Relaxed structures: Imma SiB3(010) on I-42d CuInS2(101)

2 cells of SiB3(010) on 3 of CuInS2(101), with [101] along [1-3-1]; the film is strained by −0.1% and −1.3% in the plane and +0.3% along its normal. The learned potential PET-MAD placed the film on the substrate, for up to three pairs of terminations. DFT then relaxed up to 6 Å on each side of the interface, with the rest of the substrate held and the rest of the film rigid, and the same atoms of each slab alone.

The interface (192 B, 30 Cu, 30 In, 60 S and 64 Si atoms), relaxed in r2SCAN+rVV10:
376
Lattice="8.2456 6.1944 0 -8.2456 6.1944 0 0 0 64" pbc="T T F"
S -4.144 5.666 7.465
S 1.353 5.666 7.465
S 6.85 5.666 7.465
S -1.138 3.288 8.666
S 4.359 3.288 8.666
In -5.107 7.411 8.749
In 0.39 7.411 8.749
In 5.887 7.411 8.749
S 1.611 9.483 8.666
In -2.731 5.019 9.33
In 2.766 5.019 9.33
In 0.017 11.214 9.33
S -6.98 7.021 10.247
S -1.483 7.021 10.247
S 4.014 7.021 10.247
Cu -0.102 2.672 10.605
Cu -2.851 8.867 10.605
Cu 2.646 8.867 10.605
S -4.26 4.461 11.249
S 1.237 4.461 11.249
S -1.512 10.655 11.249
Cu -5.479 6.309 11.851
Cu 0.018 6.309 11.851
Cu 5.515 6.309 11.851
S -1.388 1.922 12.361
S -4.137 8.117 12.361
S 1.36 8.117 12.361
In -2.748 3.852 13.109
In 2.748 3.852 13.109
In 0 10.046 13.109
S -6.712 5.705 13.725
S -1.215 5.705 13.725
S 4.282 5.705 13.725
In 0 1.364 14.341
In -2.748 7.559 14.341
In 2.748 7.559 14.341
S -4.123 3.289 15.099
S 1.374 3.289 15.099
S -1.374 9.483 15.099
Cu -5.497 5.071 15.572
Cu 0 5.071 15.572
Cu 5.497 5.071 15.572
S -4.282 6.925 16.188
S 1.215 6.925 16.188
S 6.712 6.925 16.188
Cu -2.748 2.584 16.804
Cu 2.748 2.584 16.804
Cu 0 8.778 16.804
S -1.374 4.367 17.277
S 4.123 4.367 17.277
S 1.374 10.561 17.277
In 0 0.097 18.035
In -2.748 6.291 18.035
In 2.749 6.291 18.035
S 1.534 1.95 18.651
S -1.215 8.144 18.651
S 4.282 8.144 18.651
In 0 3.803 19.267
In -2.748 9.998 19.267
In 2.748 9.998 19.267
S -4.123 5.728 20.026
S 1.374 5.728 20.026
S 6.871 5.728 20.026
Cu -5.497 7.51 20.498
Cu 0 7.51 20.498
Cu 5.497 7.51 20.498
S -1.534 3.17 21.114
S 3.963 3.17 21.114
S 1.215 9.364 21.114
Cu -2.748 5.023 21.73
Cu 2.748 5.023 21.73
Cu 0 11.217 21.73
S -6.871 6.806 22.203
S -1.374 6.806 22.203
S 4.123 6.806 22.203
In 0 2.536 22.962
In -2.748 8.73 22.962
In 2.748 8.73 22.962
S -3.963 4.389 23.577
S 1.534 4.389 23.577
S -1.215 10.584 23.577
In -5.497 6.243 24.193
In 0 6.243 24.193
In 5.497 6.243 24.193
S -1.374 1.972 24.952
S -4.123 8.167 24.952
S 1.374 8.167 24.952
Cu -2.748 3.755 25.425
Cu 2.748 3.755 25.425
Cu 0 9.95 25.425
S -7.031 5.609 26.041
S -1.534 5.609 26.041
S 3.963 5.609 26.041
Cu 0.049 1.317 26.637
Cu -2.656 7.535 26.633
Cu 2.765 7.469 26.678
S 4.223 9.191 27.099
S 1.457 3.02 27.189
S -1.353 9.293 27.226
In -5.505 4.829 27.848
In 0.191 5.047 27.753
In 5.434 4.929 27.942
S -3.988 6.741 28.296
S 1.189 7.19 28.337
S 7.117 6.746 28.509
In -2.392 2.609 28.961
In 2.443 2.001 29.482
Cu 2.859 6.421 29.486
In -0.572 8.659 29.73
S 3.693 4.408 29.804
S -1.093 4.548 29.855
S 1.39 10.514 29.862
Cu -2.91 5.945 30.142
Cu -7.993 6.205 30.201
S 4.017 8.162 30.483
Cu 2.732 9.896 31.556
Cu -2.183 8.874 31.814
Si 4.578 4.465 31.891
Cu 0.345 4.568 31.851
Si -3.837 7.175 31.871
S 0.482 6.997 32.048
S 0.412 1.164 32.073
Si -3.485 4.751 32.14
Si 4.478 6.812 32.126
Si -1.467 4.088 33.137
Si -5.875 7.211 33.08
Si 2.399 7.163 33.145
Si -0.867 10.333 33.166
B 3.292 4.149 33.523
B -4.99 4.171 33.541
B -2.511 7.218 33.546
B -0.694 1.021 33.641
B 1.452 4.148 33.624
B -0.663 7.138 33.627
B 5.762 7.193 33.574
B 1.346 10.337 33.636
B -1.629 2.413 34.129
B 2.423 2.725 34.073
B 6.68 5.778 34.135
B -1.551 8.608 34.057
B 2.394 8.92 34.064
B -5.9 5.545 34.156
B 2.397 5.523 34.2
B -1.632 5.784 34.163
B 3.912 3.171 34.924
B -3.083 8.201 34.93
B 3.89 9.347 34.921
B 1.006 3.157 35.035
B -4.369 5.1 34.961
B 3.907 5.058 34.978
B 5.16 6.227 34.976
B -3.125 6.291 34.98
B -0.182 8.118 35.041
B 5.137 8.16 34.955
B -0.208 1.976 35.062
B 0.993 5.04 35.103
B -0.209 6.231 35.099
B 8.047 6.288 35.105
B 1.008 9.326 35.057
B 0.985 11.275 35.122
B -1.686 2.428 35.908
B 2.486 2.693 35.872
B -1.701 5.836 35.948
B 6.578 5.828 35.947
B -1.657 8.632 35.873
B 2.482 8.891 35.892
B -5.782 5.494 35.956
B 2.476 5.478 35.966
B -4.832 4.096 36.387
B 3.419 4.085 36.399
B 5.627 7.216 36.407
B -2.617 7.25 36.398
B -0.77 1.037 36.469
B 1.571 4.076 36.46
B -0.77 7.221 36.455
B 1.566 10.284 36.462
Si -1.702 4.135 36.957
Si -5.762 7.195 36.951
Si 2.491 7.183 36.955
Si -1.676 10.327 36.952
Si 0.262 1.406 38.16
Si -3.877 3.714 38.16
Si 0.542 3.712 38.158
Si 4.368 3.715 38.16
Si -3.569 7.605 38.157
Si 0.262 7.6 38.16
Si 4.677 7.605 38.157
Si 0.542 9.906 38.158
Si -1.662 4.129 39.357
Si -5.781 7.187 39.359
Si 2.464 7.187 39.359
Si -1.662 10.324 39.357
B -0.736 1.042 39.889
B -4.872 4.094 39.886
B 1.539 4.082 39.89
B 3.374 4.094 39.886
B -2.571 7.226 39.885
B -0.736 7.237 39.889
B 5.674 7.226 39.885
B 1.539 10.277 39.89
B -1.664 2.434 40.437
B 2.466 2.69 40.436
B -5.795 5.489 40.364
B 2.45 5.489 40.364
B -1.648 5.83 40.362
B 6.597 5.83 40.362
B -1.664 8.629 40.437
B 2.466 8.884 40.436
B -0.21 1.97 41.33
B 1.015 3.15 41.33
B 3.916 3.157 41.321
B -4.332 5.066 41.276
B 1.008 5.063 41.284
B 3.913 5.066 41.276
B -3.108 6.247 41.276
B 5.138 6.247 41.276
B -0.207 6.254 41.285
B 8.039 6.254 41.285
B -3.115 8.16 41.321
B -0.21 8.164 41.33
B 5.13 8.16 41.321
B 1.015 9.344 41.33
B 3.916 9.351 41.321
B 1.008 11.257 41.284
B -1.674 2.391 42.242
B 2.477 2.733 42.242
B -5.789 5.529 42.169
B 2.457 5.529 42.169
B -1.654 5.787 42.17
B 6.592 5.787 42.17
B -1.674 8.585 42.242
B 2.477 8.927 42.242
B -0.75 0.998 42.723
B -4.858 4.139 42.718
B 1.553 4.126 42.721
B 3.387 4.139 42.718
B -2.584 7.177 42.716
B -0.75 7.192 42.723
B 5.662 7.177 42.716
B 1.553 10.32 42.721
Si -1.656 4.091 43.244
Si -5.787 7.227 43.244
Si 2.459 7.227 43.244
Si -1.656 10.286 43.244
Si 0.245 0.617 44.449
Si -3.861 4.503 44.449
Si 0.554 4.508 44.446
Si 4.385 4.503 44.449
Si -3.581 6.809 44.447
Si 0.245 6.812 44.449
Si 4.665 6.809 44.447
Si 0.554 10.702 44.446
Si -1.659 4.09 45.648
Si -5.785 7.227 45.646
Si 2.461 7.227 45.646
Si -1.659 10.284 45.648
B -0.749 0.997 46.175
B -4.859 4.14 46.178
B 1.551 4.128 46.174
B 3.387 4.14 46.178
B -2.584 7.179 46.179
B -0.749 7.191 46.175
B 5.662 7.179 46.179
B 1.551 10.323 46.174
B -1.673 2.392 46.653
B 2.475 2.733 46.651
B -5.787 5.532 46.726
B 2.458 5.532 46.726
B -1.657 5.787 46.725
B 6.588 5.787 46.725
B -1.673 8.586 46.653
B 2.475 8.928 46.651
B -0.209 1.969 47.565
B 1.015 3.15 47.566
B 3.916 3.157 47.575
B -4.333 5.067 47.619
B 1.008 5.062 47.61
B 3.913 5.067 47.619
B -3.108 6.247 47.619
B 5.138 6.247 47.619
B -0.207 6.254 47.61
B 8.039 6.254 47.61
B -3.115 8.16 47.573
B -0.21 8.164 47.565
B 5.131 8.16 47.573
B 1.015 9.344 47.566
B 3.916 9.351 47.575
B 1.008 11.257 47.61
B -1.666 2.432 48.458
B 2.469 2.69 48.459
B -5.797 5.488 48.531
B 2.449 5.488 48.531
B -1.646 5.83 48.531
B 6.6 5.83 48.531
B -1.666 8.626 48.458
B 2.469 8.885 48.459
B -0.736 1.042 49.007
B -4.873 4.095 49.012
B 1.539 4.08 49.005
B 3.373 4.095 49.012
B -2.57 7.223 49.01
B -0.736 7.237 49.007
B 5.676 7.223 49.01
B 1.539 10.274 49.005
Si -1.664 4.13 49.533
Si -5.779 7.189 49.533
Si 2.466 7.189 49.533
Si -1.664 10.324 49.533
Si 0.262 1.406 50.738
Si -3.877 3.714 50.738
Si 0.542 3.712 50.736
Si 4.368 3.715 50.738
Si -3.569 7.605 50.735
Si 0.262 7.6 50.738
Si 4.677 7.605 50.735
Si 0.542 9.906 50.736
Si -1.634 4.133 51.93
Si -5.808 7.183 51.929
Si 2.438 7.183 51.929
Si -1.634 10.327 51.93
B -4.936 4.084 52.403
B 3.31 4.084 52.403
B -2.513 7.234 52.404
B 5.732 7.234 52.404
B -0.703 1.046 52.499
B 1.5 4.078 52.499
B -0.703 7.241 52.499
B 1.5 10.272 52.499
B -5.815 5.491 52.938
B 2.431 5.491 52.938
B -1.634 5.828 52.94
B 6.611 5.828 52.94
B -1.64 2.445 53.006
B 2.437 2.679 53.005
B -1.64 8.64 53.006
B 2.437 8.873 53.005
B -4.314 5.051 53.728
B 3.932 5.051 53.728
B -3.135 6.264 53.732
B 5.11 6.264 53.732
B 3.925 3.168 53.772
B -3.131 8.151 53.773
B 5.114 8.151 53.773
B 3.925 9.362 53.772
B 1.035 5.058 53.941
B -0.238 6.26 53.941
B 8.008 6.26 53.941
B 1.035 11.252 53.941
B -0.246 1.99 53.993
B 1.044 3.135 53.994
B -0.246 8.185 53.993
B 1.044 9.329 53.994
B -1.794 2.403 54.825
B 2.59 2.718 54.824
B -5.666 5.517 54.76
B 2.579 5.517 54.76
B -1.783 5.802 54.762
B 6.463 5.802 54.762
B -1.794 8.598 54.825
B 2.59 8.912 54.824
B -4.654 4.132 55.222
B 3.591 4.132 55.222
B -2.797 7.184 55.223
B 5.449 7.184 55.223
B -0.846 1.012 55.373
B 1.645 4.109 55.375
B -0.846 7.206 55.373
B 1.645 10.304 55.375
Si -2.386 4.104 55.671
Si -5.055 7.212 55.671
Si 3.191 7.212 55.671
Si -2.386 10.299 55.671
Si 0.002 4.532 56.596
Si -7.447 6.762 56.583
Si 0.799 6.762 56.583
Si 0.002 10.726 56.596

The strained slab of Imma SiB3(010) alone (192 B and 64 Si atoms), relaxed in r2SCAN+rVV10:
256
Lattice="8.2456 6.1944 0 -8.2456 6.1944 0 0 0 38.4" pbc="T T F"
Si -3.317 4.544 7.157
Si 4.931 4.545 7.154
Si -4.086 6.802 7.154
Si 4.151 6.794 7.159
Si -0.969 4.104 7.977
Si -6.44 7.221 7.979
Si 1.806 7.224 7.976
Si -0.963 10.299 7.982
B -4.938 4.094 8.359
B 3.305 4.092 8.358
B -2.467 7.235 8.358
B 5.78 7.232 8.359
B -0.526 0.999 8.508
B 1.368 4.131 8.509
B -0.53 7.196 8.508
B 1.368 10.327 8.508
B -1.523 2.421 8.91
B 2.362 2.709 8.911
B -5.868 5.521 8.949
B 2.377 5.522 8.948
B -1.54 5.806 8.949
B -1.524 8.617 8.911
B 2.365 8.905 8.909
B 6.709 5.805 8.95
B 3.897 3.132 9.752
B -4.34 5.074 9.782
B 3.905 5.072 9.781
B -3.067 6.256 9.782
B 5.18 6.253 9.782
B -3.059 8.196 9.753
B 5.186 8.192 9.751
B 3.9 9.328 9.752
B -0.179 1.961 9.942
B 1.017 3.17 9.942
B -0.178 8.156 9.942
B 1.019 9.364 9.941
B 1.016 5.069 9.976
B -0.178 6.258 9.977
B 8.069 6.257 9.978
B 1.017 11.263 9.977
B -1.659 2.435 10.736
B 2.497 2.697 10.737
B -1.658 8.63 10.737
B 2.5 8.891 10.735
B -5.736 5.503 10.783
B 2.509 5.503 10.781
B -1.671 5.824 10.782
B 6.576 5.823 10.783
B -4.804 4.095 11.229
B 3.441 4.095 11.229
B -2.603 7.233 11.229
B 5.644 7.232 11.229
B -0.774 1.025 11.328
B 1.613 4.107 11.326
B -0.774 7.22 11.326
B 1.614 10.301 11.327
Si -1.682 4.133 11.797
Si -5.724 7.194 11.797
Si 2.521 7.194 11.797
Si -1.682 10.327 11.798
Si 0.28 1.412 13.005
Si -3.859 3.72 13.005
Si 0.561 3.717 13.003
Si 4.387 3.72 13.005
Si -3.55 7.611 13.002
Si 0.28 7.606 13.005
Si 4.696 7.611 13.002
Si 0.561 9.912 13.003
Si -1.643 4.135 14.202
Si -5.763 7.193 14.203
Si 2.483 7.193 14.203
Si -1.643 10.33 14.202
B -0.718 1.048 14.734
B -4.853 4.1 14.73
B 1.558 4.088 14.734
B 3.393 4.1 14.73
B -2.553 7.231 14.73
B -0.718 7.243 14.734
B 5.693 7.231 14.73
B 1.558 10.282 14.734
B -5.777 5.495 15.209
B 2.469 5.495 15.209
B -1.63 5.836 15.206
B 6.616 5.836 15.206
B -1.646 2.44 15.282
B 2.484 2.696 15.28
B -1.646 8.635 15.282
B 2.484 8.89 15.28
B -4.314 5.072 16.121
B 1.027 5.069 16.129
B 3.932 5.072 16.121
B -3.089 6.253 16.121
B -0.188 6.26 16.13
B 5.156 6.253 16.121
B 8.058 6.26 16.13
B 1.027 11.263 16.129
B -0.191 1.975 16.174
B 1.033 3.156 16.174
B 3.935 3.163 16.165
B -3.097 8.166 16.165
B -0.191 8.17 16.174
B 5.149 8.166 16.165
B 1.034 9.35 16.174
B 3.935 9.357 16.165
B -5.77 5.535 17.014
B 2.476 5.535 17.014
B -1.635 5.793 17.014
B 6.61 5.793 17.014
B -1.655 2.397 17.087
B 2.495 2.739 17.087
B -1.655 8.591 17.087
B 2.495 8.933 17.087
B -0.731 1.004 17.567
B -4.84 4.145 17.562
B 1.572 4.132 17.565
B 3.406 4.145 17.562
B -2.565 7.183 17.561
B -0.731 7.198 17.567
B 5.68 7.183 17.561
B 1.572 10.326 17.565
Si -1.638 4.097 18.089
Si -5.768 7.233 18.088
Si 2.478 7.233 18.088
Si -1.638 10.292 18.089
Si 0.264 0.623 19.294
Si -3.842 4.509 19.294
Si 0.573 4.513 19.291
Si 4.403 4.509 19.294
Si -3.562 6.815 19.292
Si 0.264 6.818 19.294
Si 4.683 6.815 19.292
Si 0.573 10.708 19.291
Si -1.64 4.096 20.492
Si -5.766 7.232 20.491
Si 2.479 7.232 20.491
Si -1.64 10.29 20.492
B -0.73 1.002 21.019
B -4.84 4.146 21.023
B 1.57 4.134 21.019
B 3.405 4.146 21.023
B -2.565 7.185 21.023
B -0.73 7.197 21.019
B 5.68 7.185 21.023
B 1.57 10.329 21.019
B -1.654 2.398 21.498
B 2.493 2.739 21.495
B -1.654 8.592 21.498
B 2.493 8.934 21.495
B -5.769 5.537 21.571
B 2.477 5.537 21.571
B -1.639 5.793 21.57
B 6.607 5.793 21.57
B -0.191 1.975 22.41
B 1.033 3.156 22.41
B 3.935 3.163 22.419
B -3.096 8.166 22.418
B -0.191 8.17 22.41
B 5.15 8.166 22.418
B 1.033 9.35 22.41
B 3.935 9.357 22.419
B -4.314 5.072 22.463
B 1.026 5.068 22.454
B 3.932 5.072 22.463
B -3.089 6.253 22.463
B -0.188 6.26 22.454
B 5.156 6.253 22.463
B 8.057 6.26 22.454
B 1.026 11.263 22.454
B -1.647 2.438 23.303
B 2.487 2.696 23.303
B -1.647 8.632 23.303
B 2.487 8.89 23.303
B -5.778 5.494 23.376
B 2.467 5.494 23.376
B -1.627 5.836 23.376
B 6.618 5.836 23.376
B 1.558 4.085 23.85
B 1.558 10.28 23.85
B -0.717 1.048 23.851
B -4.854 4.101 23.856
B 3.391 4.101 23.856
B -2.551 7.229 23.854
B -0.717 7.242 23.851
B 5.694 7.229 23.854
Si -1.645 4.136 24.377
Si -5.761 7.195 24.378
Si 2.485 7.195 24.378
Si -1.645 10.33 24.377
Si 0.28 1.412 25.583
Si -3.859 3.72 25.583
Si 0.561 3.717 25.581
Si 4.387 3.72 25.583
Si -3.55 7.611 25.58
Si 0.28 7.606 25.583
Si 4.696 7.611 25.58
Si 0.561 9.912 25.581
Si -1.616 4.139 26.774
Si -5.789 7.189 26.773
Si 2.456 7.189 26.773
Si -1.616 10.333 26.774
B -4.917 4.09 27.247
B 3.329 4.09 27.247
B -2.494 7.24 27.249
B 5.751 7.24 27.249
B -0.684 1.052 27.344
B 1.519 4.084 27.344
B -0.684 7.247 27.344
B 1.519 10.278 27.344
B 2.455 2.684 27.849
B -5.796 5.497 27.783
B 2.449 5.497 27.783
B -1.616 5.834 27.785
B 6.63 5.834 27.785
B 2.455 8.879 27.849
B -1.621 2.451 27.851
B -1.621 8.646 27.851
B 3.944 3.174 28.617
B -4.295 5.057 28.573
B 3.95 5.057 28.573
B -3.117 6.27 28.576
B 5.129 6.27 28.576
B -3.113 8.157 28.618
B 5.133 8.157 28.618
B 3.944 9.368 28.617
B -0.227 1.996 28.837
B 1.063 3.14 28.839
B 1.054 5.064 28.785
B -0.219 6.266 28.785
B 8.026 6.266 28.785
B -0.227 8.191 28.837
B 1.063 9.335 28.839
B 1.054 11.258 28.785
B -5.648 5.523 29.605
B 2.598 5.523 29.605
B -1.764 5.808 29.607
B 6.481 5.808 29.607
B -1.776 2.409 29.67
B 2.609 2.724 29.669
B -1.776 8.603 29.67
B 2.609 8.918 29.669
B -4.636 4.138 30.067
B 3.61 4.138 30.067
B -2.779 7.19 30.067
B 5.467 7.19 30.067
B -0.827 1.018 30.218
B 1.664 4.115 30.219
B -0.828 7.212 30.218
B 1.664 10.31 30.219
Si -2.368 4.11 30.515
Si -5.036 7.218 30.515
Si 3.21 7.218 30.515
Si -2.368 10.305 30.515
Si 0.02 4.538 31.441
Si -7.428 6.768 31.428
Si 0.817 6.768 31.428
Si 0.02 10.732 31.441

The interface (192 B, 30 Cu, 30 In, 60 S and 64 Si atoms), relaxed in r2SCAN+rVV10:
376
Lattice="8.2456 6.1944 0 -8.2456 6.1944 0 0 0 64" pbc="T T F"
S 1.465 2.058 7.528
S -1.284 8.253 7.528
S 4.213 8.253 7.528
Cu -0.006 0.662 8.165
Cu -2.754 6.857 8.165
Cu 2.743 6.857 8.165
Cu 0.31 3.42 8.816
Cu -2.439 9.614 8.816
Cu 3.059 9.614 8.816
S -4.255 5.568 8.995
S 1.242 5.568 8.995
S 6.739 5.568 8.995
In -5.601 7.635 9.576
In -0.104 7.635 9.576
In 5.393 7.635 9.576
S -1.273 3.237 10.36
S 4.224 3.237 10.36
S 1.476 9.432 10.36
In -2.747 5.154 10.944
In 2.75 5.154 10.944
In 0.001 11.348 10.944
S -6.851 7.053 11.684
S -1.354 7.053 11.684
S 4.143 7.053 11.684
Cu 0.013 2.629 12.166
Cu -2.736 8.823 12.166
Cu 2.762 8.823 12.166
S -4.282 4.486 12.778
S 1.215 4.486 12.778
S -1.534 10.68 12.778
Cu -5.497 6.339 13.394
Cu 0 6.339 13.394
Cu 5.497 6.339 13.394
S -1.374 1.927 13.867
S -4.123 8.122 13.867
S 1.374 8.122 13.867
In -2.748 3.852 14.626
In 2.748 3.852 14.626
In 0 10.046 14.626
S -6.712 5.705 15.241
S -1.215 5.705 15.241
S 4.282 5.705 15.241
In 0 1.364 15.857
In -2.748 7.559 15.857
In 2.748 7.559 15.857
S -4.123 3.289 16.616
S 1.374 3.289 16.616
S -1.374 9.483 16.616
Cu -5.497 5.071 17.089
Cu 0 5.071 17.089
Cu 5.497 5.071 17.089
S -4.282 6.925 17.704
S 1.215 6.925 17.704
S 6.712 6.925 17.704
Cu -2.748 2.584 18.32
Cu 2.748 2.584 18.32
Cu 0 8.778 18.32
S -1.374 4.367 18.793
S 4.123 4.367 18.793
S 1.374 10.561 18.793
In 0 0.097 19.552
In -2.748 6.291 19.552
In 2.749 6.291 19.552
S 1.534 1.95 20.168
S -1.215 8.144 20.168
S 4.282 8.144 20.168
In 0 3.803 20.783
In -2.748 9.998 20.783
In 2.748 9.998 20.783
S -4.123 5.728 21.542
S 1.374 5.728 21.542
S 6.871 5.728 21.542
Cu -5.497 7.51 22.015
Cu 0 7.51 22.015
Cu 5.497 7.51 22.015
S -1.534 3.17 22.631
S 3.963 3.17 22.631
S 1.215 9.364 22.631
Cu -2.748 5.023 23.247
Cu 2.748 5.023 23.247
Cu 0 11.217 23.247
S -6.871 6.806 23.719
S -1.374 6.806 23.719
S 4.123 6.806 23.719
In 0 2.536 24.478
In -2.748 8.73 24.478
In 2.748 8.73 24.478
S -3.963 4.389 25.094
S 1.534 4.389 25.094
S -1.215 10.584 25.094
In -5.497 6.243 25.71
In 0 6.243 25.71
In 5.497 6.243 25.71
S -4.132 8.136 26.429
S -1.37 1.994 26.471
S 1.357 8.205 26.455
Cu 2.807 3.72 26.85
Cu 0.129 10.09 26.897
Cu -2.802 3.739 27.049
S 3.89 5.612 27.508
S -1.484 5.616 27.588
S -6.987 5.703 27.675
Cu 3.11 7.687 27.751
Cu -2.813 7.388 28.128
Cu 0.167 1.483 28.179
S -1.451 9.234 28.295
S 1.608 3.16 28.698
S -4.092 3.076 28.862
In 5.545 4.928 29.311
In 0.233 5.154 29.408
In -5.425 4.986 29.515
S 6.766 7.015 29.659
S -4.133 7.096 30.087
S -1.224 3.544 30.442
In 3.675 7.167 30.742
In -1.118 8.702 30.692
S 0.934 7.251 30.767
In 1.742 2.006 31.02
Si -2.558 6.881 31.688
Si 6.469 6.883 31.878
Si -1.982 4.65 32.036
S 2.245 10.366 31.983
Si -2.039 10.759 31.982
S 2.238 4.334 32.058
Si 0.201 1.171 33.01
Si -4.053 4.226 33.055
Si 4.192 4.243 33.103
Si 1.063 7.317 33.133
B -3.187 7.302 33.537
B 5.07 7.338 33.471
B -0.681 10.431 33.515
B 1.111 4.267 33.622
B -0.713 4.367 33.557
B 3.166 7.321 33.637
B 1.117 10.481 33.574
B -4.868 7.309 33.806
B 0.15 2.874 34.046
B 0.255 9.014 33.993
B 0.272 5.712 34.114
B 4.187 5.937 34.127
B -4.032 8.747 34.094
B 4.186 8.727 34.059
B 0.219 11.873 34.096
B -4.04 5.877 34.174
B -2.546 2.131 34.883
B -1.313 3.34 34.912
B 5.712 6.397 34.908
B -2.528 8.287 34.905
B -1.267 9.435 34.88
B -1.29 11.388 34.916
B 1.574 3.284 35.027
B -1.258 5.269 34.974
B -2.526 6.4 34.966
B 1.62 9.51 35.014
B 2.78 2.104 35.056
B -6.645 5.19 35.055
B 1.628 5.165 35.091
B -5.453 6.367 35.109
B 2.824 6.369 35.114
B 2.819 8.312 35.063
B 0.147 9.014 35.831
B 0.101 2.84 35.854
B 0.164 5.641 35.935
B 4.317 5.972 35.925
B -3.963 8.762 35.878
B 4.299 8.758 35.868
B 0.125 11.819 35.899
B -3.956 5.956 35.957
B -0.809 10.408 36.346
B 1.032 4.22 36.443
B -0.804 4.256 36.383
B -3.032 7.366 36.376
B 5.247 7.371 36.357
B 1.034 10.421 36.419
B -4.875 7.356 36.458
B 3.398 7.362 36.453
Si 0.09 1.131 36.915
Si -3.942 4.256 36.94
Si 4.305 4.276 36.929
Si 0.152 7.334 36.929
Si -2.063 1.553 38.131
Si -1.754 3.857 38.134
Si 2.072 3.854 38.133
Si -5.893 7.743 38.134
Si -2.063 7.748 38.131
Si 2.353 7.743 38.134
Si 2.072 10.049 38.133
Si -1.754 10.052 38.134
Si 0.15 1.136 39.333
Si -3.969 4.272 39.331
Si 4.276 4.272 39.331
Si 0.15 7.33 39.333
B -0.76 4.237 39.86
B 1.075 4.225 39.864
B -4.895 7.38 39.863
B -3.06 7.369 39.859
B 3.35 7.38 39.863
B 5.186 7.369 39.859
B -0.76 10.431 39.86
B 1.075 10.419 39.864
B 0.164 5.632 40.338
B -3.983 5.973 40.336
B 4.263 5.973 40.336
B 0.164 11.826 40.338
B 0.149 2.833 40.41
B -3.967 8.772 40.411
B 4.279 8.772 40.411
B 0.149 9.027 40.41
B -2.516 2.108 41.295
B -1.302 3.3 41.295
B 1.599 3.293 41.303
B -6.639 5.205 41.258
B -1.299 5.21 41.25
B 1.606 5.205 41.258
B -5.425 6.397 41.26
B -2.523 6.39 41.251
B 2.821 6.397 41.26
B 5.722 6.39 41.251
B -5.421 8.307 41.304
B -2.516 8.303 41.295
B 2.824 8.307 41.304
B -1.302 9.494 41.295
B 1.599 9.487 41.303
B -1.299 11.404 41.25
B 0.157 5.672 42.143
B -3.977 5.93 42.144
B 4.268 5.93 42.144
B 0.157 11.867 42.143
B 0.137 2.876 42.216
B -3.957 8.728 42.216
B 4.288 8.728 42.216
B 0.137 9.07 42.216
B -0.773 4.282 42.692
B 1.061 4.269 42.694
B -4.881 7.335 42.697
B -3.047 7.32 42.69
B 3.364 7.335 42.697
B 5.198 7.32 42.69
B -0.773 10.477 42.692
B 1.061 10.463 42.694
Si 0.155 1.176 43.218
Si -3.975 4.234 43.218
Si 4.271 4.234 43.218
Si 0.155 7.37 43.218
Si -1.77 4.646 44.423
Si -6.186 4.651 44.42
Si 2.06 4.651 44.42
Si -5.877 6.955 44.423
Si -2.051 6.952 44.422
Si 2.369 6.955 44.423
Si 6.195 6.952 44.422
Si -1.77 10.84 44.423
Si 0.153 1.175 45.62
Si -3.973 4.233 45.622
Si 4.273 4.233 45.622
Si 0.154 7.37 45.62
B 1.063 4.271 46.148
B -4.883 7.334 46.149
B 3.363 7.334 46.149
B 1.063 10.466 46.148
B -0.773 4.282 46.152
B -3.047 7.322 46.153
B 5.198 7.322 46.153
B -0.772 10.477 46.152
B 0.14 2.876 46.625
B -3.959 8.729 46.627
B 4.287 8.729 46.627
B 0.14 9.071 46.625
B 0.156 5.675 46.7
B -3.974 5.93 46.699
B 4.271 5.93 46.699
B 0.156 11.869 46.7
B -2.517 2.108 47.547
B -1.302 3.3 47.548
B 1.599 3.293 47.539
B -5.422 8.307 47.539
B -2.517 8.303 47.547
B 2.824 8.307 47.539
B -1.302 9.494 47.548
B 1.599 9.487 47.539
B -6.639 5.205 47.584
B -1.299 5.21 47.593
B 1.607 5.205 47.584
B -5.425 6.397 47.584
B -2.523 6.39 47.593
B 2.821 6.397 47.584
B 5.722 6.39 47.593
B -1.299 11.404 47.593
B 0.146 2.833 48.433
B -3.966 8.769 48.432
B 4.28 8.769 48.432
B 0.146 9.028 48.433
B 0.166 5.631 48.505
B -3.985 5.973 48.505
B 4.26 5.973 48.505
B 0.166 11.825 48.505
B -0.759 4.238 48.986
B 1.075 4.223 48.979
B -4.896 7.379 48.981
B -3.062 7.366 48.983
B 3.35 7.379 48.981
B 5.184 7.366 48.983
B -0.759 10.432 48.986
B 1.075 10.417 48.979
Si 0.148 1.137 49.507
Si -3.968 4.273 49.507
Si 4.278 4.273 49.507
Si 0.148 7.332 49.507
Si -2.063 1.553 50.709
Si -1.754 3.857 50.712
Si 2.072 3.854 50.711
Si -5.893 7.743 50.712
Si -2.063 7.748 50.709
Si 2.353 7.743 50.712
Si 2.072 10.049 50.711
Si -1.754 10.052 50.712
Si 0.176 1.132 51.903
Si -3.997 4.276 51.904
Si 4.248 4.276 51.904
Si 0.176 7.326 51.903
B -0.696 4.227 52.377
B -3.118 7.377 52.378
B 5.127 7.377 52.378
B -0.696 10.421 52.377
B 1.114 4.221 52.473
B -4.928 7.384 52.473
B 3.317 7.384 52.473
B 1.114 10.415 52.473
B 0.184 5.634 52.913
B -3.997 5.971 52.914
B 4.249 5.971 52.914
B 0.184 11.828 52.913
B 0.178 2.822 52.979
B -3.991 8.783 52.98
B 4.254 8.783 52.98
B 0.178 9.016 52.979
B -2.5 2.099 53.748
B -1.311 3.311 53.746
B -1.317 5.194 53.702
B -2.496 6.407 53.706
B 5.75 6.407 53.706
B -2.5 8.294 53.748
B -1.311 9.505 53.746
B -1.317 11.389 53.702
B -6.667 5.201 53.915
B 1.579 5.201 53.915
B -5.393 6.403 53.915
B 2.852 6.403 53.915
B 1.57 3.277 53.968
B -5.386 8.328 53.967
B 2.86 8.328 53.967
B 1.57 9.472 53.968
B 0.035 5.66 54.734
B -3.848 5.945 54.736
B 4.397 5.945 54.736
B 0.035 11.854 54.734
B 0.024 2.861 54.798
B -3.837 8.74 54.799
B 4.408 8.74 54.799
B 0.024 9.055 54.798
B -0.977 4.275 55.197
B -2.834 7.327 55.197
B 5.411 7.327 55.197
B -0.977 10.47 55.197
B 0.969 4.253 55.349
B -4.785 7.349 55.347
B 3.46 7.349 55.347
B 0.969 10.447 55.349
Si -0.577 1.161 55.645
Si -3.245 4.247 55.645
Si 5 4.247 55.645
Si -0.577 7.355 55.645
Si -5.633 4.675 56.57
Si 2.613 4.675 56.57
Si -6.43 6.905 56.557
Si 1.815 6.905 56.557
